Relaxed structures from a DFT study of interstitial O in amorphous In-Ga oxide (In:Ga = 1:5)

They can include metastable forms and reference structures, such as a clean host or a free molecule. Learned potentials proposed many of the starting structures, and made any amorphous part.

A periodic cell (Ga60In12O109, charge -2), relaxed in HSE06:
181
Lattice="12.9408 0 0 0 12.9408 0 0 0 12.9408" pbc="T T T"
O 2.951 2.206 0.118
In 12.224 8.245 0.121
O 9.61 12.363 0.073
Ga 6.156 5.396 0.238
O 6.019 8.674 0.222
Ga 10.168 1.236 0.429
O 5.863 1.953 0.44
O 8.459 1.984 0.399
Ga 5.047 10.431 0.393
Ga 7.815 8.364 0.485
O 8.675 9.947 0.645
O 0.279 3.187 0.848
O 7.542 4.329 0.84
O 11.793 0.4 0.919
O 6.619 11.468 0.917
O 0.046 6.151 1.003
O 1.117 8.512 0.965
Ga 5.834 0.167 1.152
In 2.952 0.44 1.207
Ga 9.395 4.171 1.277
Ga 2.034 3.285 1.351
O 11.922 10.806 1.409
O 10.582 2.759 1.501
O 10.687 8.149 1.462
O 2.76 4.956 1.598
Ga 1.934 6.811 1.553
Ga 7.096 2.602 1.764
O 7.978 7.113 1.802
In 2.215 10.052 1.823
O 1.521 12.051 1.795
O 5.504 5.953 1.904
O 10.352 5.489 2.132
In 10.098 10.064 2.142
O 4.396 10.466 2.253
Ga 12.679 12.486 2.315
O 7.176 0.809 2.423
Ga 12.174 2.736 2.438
O 4.563 0.241 2.522
O 3.081 8.029 2.646
Ga 4.28 4.793 2.721
Ga 12.182 5.928 2.707
O 2.606 2.186 2.772
Ga 9.655 7.169 2.804
O 5.373 3.252 2.975
O 0.147 1.268 3.072
O 8.315 3.291 3.058
Ga 6.674 6.829 3.162
O 0.016 4.295 3.264
O 1.086 6.617 3.435
O 9.72 11.781 3.367
Ga 4.394 8.986 3.533
Ga 8.067 12.634 3.534
O 6.139 8.483 3.706
O 9.214 8.878 3.653
O 1.334 9.781 3.743
Ga 4.972 11.831 3.766
O 11.288 7.102 3.89
O 6.799 11.387 3.989
O 11.112 2.688 4.148
O 12.367 11.788 4.067
Ga 1.562 1.64 4.243
O 3.196 4.909 4.203
O 8.349 6.253 4.226
Ga 4.67 2.052 4.291
Ga 9.364 2.441 4.386
Ga 1.749 8.105 4.398
Ga 1.292 5 4.53
O 5.748 5.762 4.528
In 7.139 4.26 4.563
O 4.165 10.446 4.711
In 7.619 9.615 4.767
Ga 1 11.227 4.848
O 8.601 0.847 4.935
O 4.756 0.321 5.018
Ga 10.758 11.436 4.977
O 1.868 12.882 5.012
O 3.436 8.081 5.248
Ga 11.735 8.068 5.371
O 3.167 2.194 5.496
O 6.053 2.729 5.452
O 0.845 2.902 5.474
Ga 12.028 3.542 5.473
O 8.855 3.707 5.61
O 12.575 5.282 5.678
In 4.008 6.125 5.712
O 11.516 9.883 5.775
Ga 8.81 6.774 5.927
O 0.54 7.752 5.915
O 9.01 10.856 5.875
Ga 3.261 0.323 6.22
O 7.566 8.068 6.305
O 1.745 10.501 6.328
O 2.059 5.212 6.371
Ga 3.747 9.942 6.44
O 10.693 12.749 6.384
Ga 8.742 12.596 6.508
O 10.339 7.673 6.625
O 6.9 12.841 6.678
Ga 6.706 1.742 6.801
Ga 2.177 3.301 6.9
O 11.156 3.09 7.002
O 5.718 9.919 7.031
Ga 0.547 6.194 7.103
O 3.93 11.793 7.175
Ga 9.417 3.736 7.431
O 9.018 5.617 7.377
In 10.319 9.673 7.577
Ga 5.699 11.733 7.56
O 4.46 6.481 7.678
O 3.797 3.551 7.839
O 2.627 1.099 7.911
O 8.008 2.612 7.858
Ga 6.942 8.825 7.862
O 3.085 9.05 7.952
Ga 1.454 9.918 8.005
Ga 10.864 12.82 8.236
O 5.726 1.767 8.349
O 0.944 3.421 8.422
O 11.97 6.12 8.394
O 8.332 9.935 8.35
O 8.989 12.78 8.43
Ga 10.188 6.583 8.481
O 1.539 6.757 8.648
O 12.867 9.156 8.617
Ga 12.036 3.077 8.682
Ga 4.546 4.934 8.723
Ga 3.261 7.423 8.912
O 11.097 11.131 8.863
O 11.826 1.185 9.018
Ga 4.036 1.895 8.984
O 10.354 3.769 9.207
O 6.349 4.681 9.179
O 1.383 11.347 9.245
O 6.286 11.798 9.268
Ga 6.896 2.869 9.392
O 6.581 7.801 9.371
O 10.348 8.295 9.384
Ga 8.078 11.477 9.398
Ga 2.181 0.011 9.454
In 12.87 7.403 9.794
O 3.939 0.184 10.01
O 9.025 5.977 9.972
Ga 7.181 6.126 9.999
O 3.834 5.899 10.08
In 12.61 10.545 10.244
Ga 1.51 3.151 10.281
O 3.382 2.963 10.37
O 1.239 1.226 10.506
O 3.557 8.413 10.508
O 8.186 2.82 10.725
O 12.53 3.234 10.692
Ga 12.334 1.136 10.859
O 5.791 2.237 10.865
Ga 9.952 3.204 10.896
Ga 9.698 9.182 10.933
O 8.562 10.625 10.952
Ga 5.309 12.264 10.953
In 5.52 8.453 11.135
O 0.704 8.745 11.252
O 12.329 12.266 11.375
O 1.607 4.628 11.502
O 11.752 6.615 11.496
O 5.49 10.503 11.45
O 10.691 1.677 11.61
Ga 9.914 6.254 11.566
O 7.093 12.846 11.564
O 6.531 6.441 11.702
Ga 3.227 5.464 11.754
O 11.228 9.82 11.789
Ga 7.263 1.713 11.949
Ga 4.421 2.682 12.023
O 8.993 7.796 11.988
Ga 2.413 8.6 12.009
O 10.165 4.552 12.294
In 12.633 4.669 12.409
O 4.653 4.489 12.497
Ga 8.03 11.472 12.619
O 2.81 6.93 12.756
Ga 11.352 11.714 12.835
O 4.451 12.559 12.819
O 3.204 9.965 12.91

A periodic cell (Ga60In12O108), relaxed in r2SCAN:
180
Lattice="12.9408 0 0 0 12.9408 0 0 0 12.9408" pbc="T T T"
O 9.609 12.338 0.097
Ga 6.147 5.396 0.19
In 12.219 8.186 0.173
Ga 10.075 1.222 0.338
O 2.943 2.174 0.28
O 6.051 8.627 0.255
O 5.806 1.942 0.375
O 8.348 1.872 0.372
Ga 7.865 8.359 0.447
Ga 5.104 10.374 0.374
O 8.678 9.962 0.643
O 7.533 4.327 0.793
In 2.851 0.191 0.859
O 6.611 11.521 0.897
O 1.126 8.444 1.013
Ga 5.745 0.187 1.139
O 0.03 6.07 1.139
O 11.7 0.591 1.182
O 10.619 2.854 1.21
O 0.382 3.297 1.19
Ga 9.383 4.213 1.26
O 11.841 10.85 1.408
Ga 2.174 3.234 1.597
Ga 1.939 6.763 1.575
O 10.725 8.183 1.568
O 1.436 11.889 1.574
Ga 7.049 2.607 1.702
O 2.79 4.981 1.815
O 5.534 6.076 1.825
O 8.079 7.117 1.763
In 2.248 9.979 1.847
Ga 12.12 2.209 2.136
O 10.384 5.466 2.184
In 10.031 10.079 2.214
O 4.434 10.456 2.195
Ga 12.698 12.37 2.296
O 4.338 0.179 2.37
O 7.008 0.844 2.475
O 3.114 8.026 2.744
Ga 4.417 4.932 2.798
Ga 12.172 5.83 2.842
O 0.521 1.15 2.921
O 8.406 3.246 2.918
O 5.472 3.355 2.926
Ga 9.701 7.165 2.854
Ga 6.757 6.893 3.063
O 2.8 2.536 3.219
O 9.669 11.814 3.394
O 1.13 6.604 3.456
Ga 4.472 9.066 3.479
Ga 7.978 12.647 3.516
O 6.168 8.483 3.743
Ga 4.902 11.937 3.731
O 9.216 8.864 3.755
O 1.263 9.75 3.754
O 11.172 2.257 3.886
O 12.846 4.394 3.953
O 11.289 7.01 4.032
O 6.728 11.396 3.977
O 12.38 11.831 4.09
Ga 9.403 2.341 4.235
O 8.403 6.243 4.183
Ga 1.64 1.538 4.34
Ga 4.54 2.24 4.273
In 7.244 4.237 4.446
O 3.403 5.061 4.413
O 5.856 5.781 4.376
Ga 1.816 8.112 4.397
Ga 1.57 5.069 4.475
O 4.125 10.504 4.653
O 4.768 0.464 4.923
O 8.533 0.863 4.909
In 7.577 9.665 4.852
Ga 0.998 11.199 4.893
Ga 10.749 11.493 4.984
O 2.006 12.768 5.004
Ga 12.122 3.144 5.19
O 5.994 2.89 5.434
O 9.006 3.666 5.437
Ga 11.743 8.141 5.39
O 3.45 8.158 5.351
O 3.17 2.21 5.688
In 4.395 6.36 5.705
O 0.702 2.353 5.753
O 11.574 9.943 5.79
Ga 8.842 6.809 5.873
O 0.515 7.593 5.898
O 9.028 10.883 5.926
Ga 3.331 0.355 6.25
O 1.498 4.94 6.339
O 7.537 8.014 6.313
O 1.749 10.397 6.339
Ga 3.743 9.945 6.392
O 10.678 12.832 6.376
Ga 8.726 12.653 6.508
O 10.345 7.722 6.649
O 6.882 12.881 6.637
Ga 6.653 1.79 6.698
O 11.288 3.388 6.792
O 5.81 9.931 6.89
Ga 2.061 3.085 7.049
O 3.956 11.796 7.143
Ga 9.454 3.748 7.278
O 9.069 5.604 7.279
Ga 0.659 6.295 7.264
Ga 5.73 11.726 7.497
In 10.344 9.715 7.594
O 8.03 2.637 7.723
O 4.436 6.48 7.705
Ga 6.97 8.843 7.864
O 2.6 1.132 7.961
O 3.676 3.572 7.965
O 3.194 9.098 8.005
Ga 1.539 9.93 8.07
Ga 10.857 12.83 8.24
O 5.72 1.808 8.286
O 12.026 6.124 8.33
Ga 10.221 6.592 8.401
O 8.376 9.905 8.41
O 8.981 12.792 8.434
Ga 12.04 3.041 8.501
O 0.901 3.39 8.585
O 12.931 9.155 8.634
Ga 4.535 4.926 8.751
O 1.606 6.791 8.762
O 11.135 11.156 8.894
O 11.867 1.196 8.969
Ga 3.325 7.475 8.975
Ga 4.069 1.925 9.067
O 10.407 3.699 9.093
O 6.368 4.693 9.087
O 6.275 11.7 9.214
Ga 6.936 2.885 9.298
O 6.57 7.788 9.333
O 1.423 11.359 9.285
O 10.46 8.272 9.392
Ga 8.079 11.498 9.423
Ga 2.186 0.042 9.482
O 9.065 5.985 9.878
Ga 7.208 6.112 9.931
In 12.836 7.426 9.856
O 3.97 0.171 9.966
O 3.896 5.923 10.128
In 12.662 10.563 10.274
Ga 1.445 3.109 10.431
O 3.321 2.905 10.502
O 1.218 1.167 10.605
O 3.577 8.441 10.558
O 8.2 2.844 10.654
O 5.769 2.297 10.796
Ga 9.994 3.186 10.823
Ga 12.286 1.128 10.867
Ga 9.701 9.169 10.874
Ga 5.331 12.202 10.879
O 12.479 3.138 10.951
O 8.616 10.642 10.957
In 5.559 8.395 11.146
O 0.705 8.766 11.31
O 7.131 12.826 11.43
O 10.547 1.543 11.488
Ga 9.923 6.248 11.502
O 5.595 10.457 11.451
O 12.311 12.268 11.475
O 1.559 4.635 11.579
O 6.568 6.417 11.648
O 11.766 6.62 11.552
Ga 7.239 1.703 11.843
Ga 3.204 5.435 11.759
O 11.217 9.797 11.796
O 9.012 7.795 11.947
Ga 2.423 8.577 12.041
Ga 4.42 2.662 12.079
O 10.133 4.559 12.22
O 4.612 4.476 12.555
In 12.59 4.58 12.571
Ga 8.004 11.482 12.594
Ga 11.225 11.52 12.748
O 4.483 12.55 12.657
O 2.822 6.898 12.795
O 3.23 9.956 12.911
